Relaxed structures: P63/mcm Y5Si3(0001) on Fm-3m Au(111)

1 cell of Y5Si3(0001) on 9 of Au(111), with [2-1-10] along [10-1]; the film is strained by +3.4% and +3.4% in the plane and −2.2% along its normal. The learned potential PET-MAD placed the film on the substrate, for up to three pairs of terminations. DFT then relaxed up to 6 Å on each side of the interface, with the rest of the substrate held and the rest of the film rigid, and the same atoms of each slab alone.

The interface (45 Au, 12 Si and 20 Y atoms), relaxed in r2SCAN+rVV10:
77
Lattice="8.722 0 0 -4.361 7.5535 0 0 0 35.84" pbc="T T F"
Au 0.001 1.676 6.825
Au 2.909 1.676 6.825
Au 5.816 1.676 6.825
Au -1.452 4.194 6.825
Au 1.455 4.194 6.825
Au 4.362 4.194 6.825
Au -2.906 6.712 6.825
Au 0.001 6.712 6.825
Au 2.909 6.712 6.825
Au 1.454 2.514 9.253
Au 4.361 2.514 9.253
Au 7.269 2.514 9.253
Au 0 5.032 9.253
Au 2.907 5.032 9.253
Au 5.815 5.032 9.253
Au -1.454 7.55 9.253
Au 1.454 7.55 9.253
Au 4.361 7.55 9.253
Au 1.454 0.839 11.624
Au 4.361 0.839 11.624
Au 7.268 0.839 11.624
Au 0 3.357 11.624
Au 2.907 3.357 11.624
Au 5.815 3.357 11.624
Au -1.454 5.875 11.624
Au 1.454 5.875 11.624
Au 4.361 5.875 11.624
Au 0.083 1.689 13.918
Au -1.132 4.165 13.931
Au 0.001 6.653 13.881
Au 2.906 6.794 13.922
Au 3.925 4.229 13.993
Au -2.826 6.608 13.973
Au 2.929 1.653 14.065
Au 5.774 1.944 14.054
Au 1.349 3.863 15.251
Au 5.834 4.463 15.905
Au 1.314 7.516 16.02
Au 0.248 0.108 16.14
Au 3.026 0.26 16.564
Au -1.002 2.628 16.631
Au 3.179 5.101 16.856
Au 1.632 2.458 17.727
Y 4.773 2.465 17.722
Y 0.112 5.28 17.651
Au -3.025 6.033 18.055
Au 7.177 0.231 18.154
Y 2.577 0.318 19.874
Y -0.664 2.243 19.906
Si 5.611 0.263 20.032
Si 2.128 3.257 19.994
Si -2.233 4.808 20.024
Y 3.612 5.819 20.038
Y 4.762 2.761 21.361
Y 0.363 5.308 21.351
Si 3.807 0.266 22.957
Y 6.934 0.264 22.989
Y 1.465 2.131 22.964
Si -1.32 3.228 22.961
Si 3.049 4.874 22.982
Y -2.891 5.939 22.986
Y 4.741 2.778 24.552
Y 0.38 5.294 24.552
Y 2.582 0.259 26.071
Si 5.749 0.258 26.09
Y -0.719 2.165 26.07
Si 2.06 3.164 26.094
Si -2.3 4.908 26.093
Y 3.642 5.907 26.071
Y 4.743 2.773 27.84
Y 0.377 5.294 27.84
Si 3.596 0.256 28.968
Y 6.765 0.256 28.99
Y 1.55 2.289 28.992
Si -1.229 3.043 28.965
Si 3.133 5.019 28.961
Y -2.814 5.791 28.994

The strained slab of P63/mcm Y5Si3(0001) alone (12 Si and 20 Y atoms), relaxed in r2SCAN+rVV10:
32
Lattice="8.722 0 0 -4.361 7.5535 0 0 0 24" pbc="T T F"
Y 4.752 2.764 6.621
Y 0.336 5.315 6.622
Si 5.656 0.276 7.994
Si 2.093 3.258 7.984
Si -2.27 4.852 7.993
Y 2.612 0.289 8.357
Y -0.737 2.223 8.357
Y 3.613 5.89 8.381
Y 4.743 2.804 9.699
Y 0.376 5.325 9.699
Si 3.757 0.285 11.253
Y 6.925 0.284 11.339
Y 1.462 2.164 11.326
Si -1.314 3.212 11.253
Si 3.055 4.923 11.267
Y -2.898 5.956 11.339
Y 4.733 2.797 12.857
Y 0.372 5.313 12.856
Y 2.573 0.277 14.376
Si 5.741 0.277 14.394
Y -0.728 2.184 14.374
Si 2.051 3.183 14.398
Si -2.309 4.926 14.398
Y 3.634 5.926 14.375
Y 4.734 2.792 16.145
Y 0.369 5.313 16.144
Si 3.587 0.275 17.272
Y 6.756 0.275 17.294
Y 1.542 2.307 17.296
Si -1.237 3.062 17.269
Si 3.124 5.038 17.265
Y -2.823 5.81 17.298

The interface (45 Au, 12 Si and 20 Y atoms), relaxed in r2SCAN+rVV10:
77
Lattice="8.722 0 0 -4.361 7.5535 0 0 0 38.4" pbc="T T F"
Au 0.001 1.676 7.676
Au 2.909 1.676 7.676
Au 5.816 1.676 7.676
Au -1.452 4.194 7.676
Au 1.455 4.194 7.676
Au 4.362 4.194 7.676
Au -2.906 6.712 7.676
Au 0.001 6.712 7.676
Au 2.909 6.712 7.676
Au 1.454 2.514 10.104
Au 4.361 2.514 10.104
Au 7.269 2.514 10.104
Au 0 5.032 10.104
Au 2.907 5.032 10.104
Au 5.815 5.032 10.104
Au -1.454 7.55 10.104
Au 1.454 7.55 10.104
Au 4.361 7.55 10.104
Au 1.454 0.839 12.475
Au 4.361 0.839 12.475
Au 7.268 0.839 12.475
Au 0 3.357 12.475
Au 2.907 3.357 12.475
Au 5.815 3.357 12.475
Au -1.454 5.875 12.475
Au 1.454 5.875 12.475
Au 4.361 5.875 12.475
Au 2.894 1.685 14.706
Au 5.944 1.675 14.698
Au 1.434 4.25 14.832
Au -2.914 6.746 14.833
Au -1.399 4.115 14.87
Au 2.967 6.616 14.85
Au 0.037 6.672 14.942
Au 4.487 4.171 15.036
Au 0.107 1.708 15.072
Au 4.428 1.163 16.869
Au 7.127 0.752 17.125
Au 2.619 3.261 17.086
Au -1.655 5.707 17.089
Au 1.318 0.704 17.559
Au 1.304 5.762 17.62
Au 4.122 5.846 17.703
Y -0.243 3.242 17.936
Au 5.509 3.449 17.918
Au -0.648 7.453 19.046
Y 7.282 0.053 19.93
Y 3.036 3.801 19.891
Si 1.451 1.183 20.034
Y -2.579 5.64 20.051
Si 0.62 5.604 20.148
Si 5.925 2.724 20.275
Y -0.184 3.154 21.487
Y 4.077 0.768 21.605
Y 0.802 0.045 23.128
Si 6.759 1.121 23.092
Si 2.411 2.8 23.138
Y 5.2 3.879 23.115
Si -1.202 5.738 23.08
Y 1.952 5.723 23.077
Y 4.111 0.7 24.689
Y -0.25 3.217 24.688
Y 7.388 0.059 26.209
Si 1.395 1.108 26.249
Y 3.028 3.855 26.211
Y -2.44 5.735 26.208
Si 0.758 5.693 26.249
Si 5.83 2.85 26.251
Y 4.114 0.698 27.682
Y -0.253 3.217 27.985
Y 0.815 0.138 29.115
Y 5.273 3.841 29.116
Y 1.889 5.68 29.119
Si 6.66 1.016 29.289
Si 2.562 2.741 29.286
Si -1.244 5.886 29.291
Y 4.114 0.705 30.685

The strained slab of P63/mcm Y5Si3(0001) alone (12 Si and 20 Y atoms), relaxed in r2SCAN+rVV10:
32
Lattice="8.722 0 0 -4.361 7.5535 0 0 0 25.6" pbc="T T F"
Y -0.242 3.246 6.706
Si 1.291 1.198 8.122
Si 5.937 2.925 8.136
Si 0.753 5.606 8.147
Y 7.303 0.14 8.33
Y -2.346 5.807 8.337
Y 3.03 3.78 8.351
Y 4.121 0.722 9.518
Y -0.246 3.241 9.782
Si 6.755 1.117 11.225
Si 2.472 2.826 11.228
Si -1.219 5.791 11.217
Y 0.844 0.099 11.27
Y 5.219 3.878 11.274
Y 1.939 5.758 11.277
Y 4.12 0.722 12.804
Y -0.241 3.238 12.804
Y 7.396 0.081 14.325
Y 3.037 3.877 14.326
Y -2.432 5.757 14.324
Si 1.403 1.13 14.364
Si 5.838 2.872 14.367
Si 0.766 5.715 14.365
Y 4.122 0.719 15.797
Y -0.244 3.239 16.101
Y 0.823 0.16 17.231
Y 5.281 3.863 17.231
Y 1.897 5.702 17.235
Si 6.668 1.038 17.404
Si 2.571 2.763 17.402
Si -1.236 5.908 17.407
Y 4.122 0.727 18.8

The interface (45 Au, 12 Si and 20 Y atoms), relaxed in r2SCAN+rVV10:
77
Lattice="8.722 0 0 -4.361 7.5535 0 0 0 35.84" pbc="T T F"
Au 0.001 1.676 6.792
Au 2.909 1.676 6.792
Au 5.816 1.676 6.792
Au -1.452 4.194 6.792
Au 1.455 4.194 6.792
Au 4.362 4.194 6.792
Au -2.906 6.712 6.792
Au 0.001 6.712 6.792
Au 2.909 6.712 6.792
Au 1.454 2.514 9.22
Au 4.361 2.514 9.22
Au 7.269 2.514 9.22
Au 0 5.032 9.22
Au 2.907 5.032 9.22
Au 5.815 5.032 9.22
Au -1.454 7.55 9.22
Au 1.454 7.55 9.22
Au 4.361 7.55 9.22
Au 1.454 0.839 11.591
Au 4.361 0.839 11.591
Au 7.268 0.839 11.591
Au 0 3.357 11.591
Au 2.907 3.357 11.591
Au 5.815 3.357 11.591
Au -1.454 5.875 11.591
Au 1.454 5.875 11.591
Au 4.361 5.875 11.591
Au 2.869 1.632 13.885
Au 4.451 4.145 13.877
Au 1.469 4.244 13.868
Au 5.851 1.641 13.978
Au -0.014 1.653 13.979
Au -1.429 4.175 13.984
Au -2.884 6.702 13.977
Au 0.036 6.701 13.975
Au 2.946 6.724 13.979
Au 4.251 2.354 16.228
Au 1.4 2.682 16.196
Au 3.123 4.937 16.184
Au -0.029 5.039 16.417
Au -2.84 5.079 16.406
Au -1.379 7.477 16.388
Au 0.101 0.154 16.516
Au 7.122 2.474 16.496
Au 1.637 7.394 16.482
Si 4.618 0.475 18.517
Si -0.331 3.365 18.508
Si 4.661 6.22 18.53
Y 1.903 1.436 18.667
Y 5.166 3.368 18.679
Y 1.868 5.239 18.67
Y 7.336 0.829 19.51
Y -1.382 5.858 19.536
Si 1.262 0.4 21.419
Y 4.077 1.456 21.445
Y 0.775 3.345 21.438
Si 6.376 3.361 21.443
Si 1.27 6.306 21.433
Y 4.062 5.265 21.465
Y 7.328 0.832 22.935
Y -1.395 5.869 22.936
Si 4.649 0.442 24.515
Y 1.888 1.479 24.46
Y 5.128 3.349 24.458
Si -0.389 3.35 24.512
Y 1.887 5.22 24.461
Si 4.648 6.258 24.515
Y 7.331 0.831 26.039
Y -1.395 5.864 26.039
Y 4.052 1.468 27.414
Y 0.791 3.351 27.42
Y 4.053 5.234 27.418
Si 1.227 0.335 27.719
Si 6.448 3.349 27.723
Si 1.227 6.363 27.72
Y 7.322 0.83 29.088
Y -1.397 5.877 29.087

The strained slab of P63/mcm Y5Si3(0001) alone (12 Si and 20 Y atoms), relaxed in r2SCAN+rVV10:
32
Lattice="8.722 0 0 -4.361 7.5535 0 0 0 24" pbc="T T F"
Si 4.576 0.541 6.7
Y 1.8 1.367 6.655
Si -0.303 3.357 6.7
Y 5.255 3.36 6.668
Y 1.799 5.355 6.669
Si 4.581 6.184 6.722
Y 7.309 0.844 7.823
Y -1.407 5.876 7.823
Si 1.248 0.412 9.592
Y 4.033 1.479 9.596
Y 0.78 3.357 9.597
Si 6.353 3.363 9.609
Y 4.037 5.242 9.615
Si 1.252 6.308 9.608
Y 7.31 0.839 11.15
Y -1.413 5.876 11.15
Si 4.631 0.449 12.73
Y 1.87 1.486 12.674
Si -0.407 3.358 12.727
Y 5.11 3.356 12.672
Y 1.869 5.228 12.675
Si 4.631 6.266 12.73
Y 7.314 0.839 14.254
Y -1.412 5.871 14.253
Y 4.034 1.476 15.628
Y 0.774 3.358 15.634
Y 4.035 5.242 15.633
Si 1.209 0.342 15.933
Si 6.43 3.356 15.937
Si 1.209 6.37 15.934
Y 7.304 0.837 17.302
Y -1.414 5.885 17.302
